Relaxed point defects in La2LiCuO2Te2 (P-4m2)

Each is one defect in a periodic cell, named by the atoms that it adds and removes. Nearby atoms may have rearranged, and its site needn't be the most stable one. Unless it was free, the lattice is the bulk crystal's, which may come from another functional.

Ca in place of one La atom (CaCu8La15Li8O16Te16, charge +1), loosely relaxed in r2SCAN:
64
Lattice="-8.4099 -8.4099 0 8.4099 -8.4099 0 0 -8.4099 9.4563" pbc="T T T"
O -0.503 -16.277 0.016
O -1.593 -15.184 0.026
O 2.118 -10.496 0.009
O -0.005 -8.416 0.009
O -6.258 -6.301 0.007
O -2.106 -6.308 0.008
O 2.122 -6.317 0.042
O 4.291 -4.305 0.015
O -4.183 -4.194 0.004
O -0.011 -4.192 0.03
O 2.013 -2.026 0.015
La -4.202 -10.519 1.15
La 0.012 -10.522 1.188
La 4.215 -10.505 1.165
La 4.174 -6.389 1.204
La -4.209 -6.294 1.196
La -0.012 -6.32 1.184
La -0.077 -2.15 1.205
Ca 0.215 -14.488 1.337
Te 2.05 -16.803 3.004
Te -2.081 -12.661 3.042
Te -6.31 -12.624 3.02
Te -2.125 -16.843 3.09
Te 2.142 -12.577 3.101
Te 6.312 -12.612 3.083
Te -2.123 -8.439 3.079
Te 2.108 -8.412 3.078
Cu -6.358 -10.502 4.634
Li -0.014 -16.803 4.709
Li 4.144 -16.818 4.686
Cu -2.101 -14.745 4.744
Cu 2.096 -14.719 4.695
Li -4.206 -12.668 4.666
Li -8.391 -12.618 4.718
Li 0.008 -12.613 4.721
Cu -2.109 -10.55 4.744
Li 0 -8.415 4.718
Cu -2.1 -6.33 4.727
Cu 2.081 -6.306 4.718
Cu -2.139 -18.893 4.757
Li 4.232 -12.588 4.76
Cu 2.113 -10.499 4.774
Li 4.208 -8.444 4.754
Te -4.275 -10.568 6.302
Te -0.003 -18.918 6.362
Te -4.219 -14.725 6.372
Te 0.023 -14.705 6.379
Te 4.213 -14.715 6.38
Te 0.002 -10.504 6.406
Te 4.185 -10.518 6.45
Te 0.004 -6.305 6.359
La 6.155 -16.968 8.014
La -1.993 -20.984 8.297
La 2.11 -21.026 8.31
La -2.09 -16.808 8.278
La 2.074 -16.824 8.283
La -6.254 -16.719 8.305
La -2.102 -12.644 8.268
La 2.11 -12.623 8.345
O -2.103 -18.931 9.434
O -4.212 -16.823 9.44
O 4.213 -16.803 9.399
O -2.085 -10.507 9.398
O 0.004 -20.977 9.45
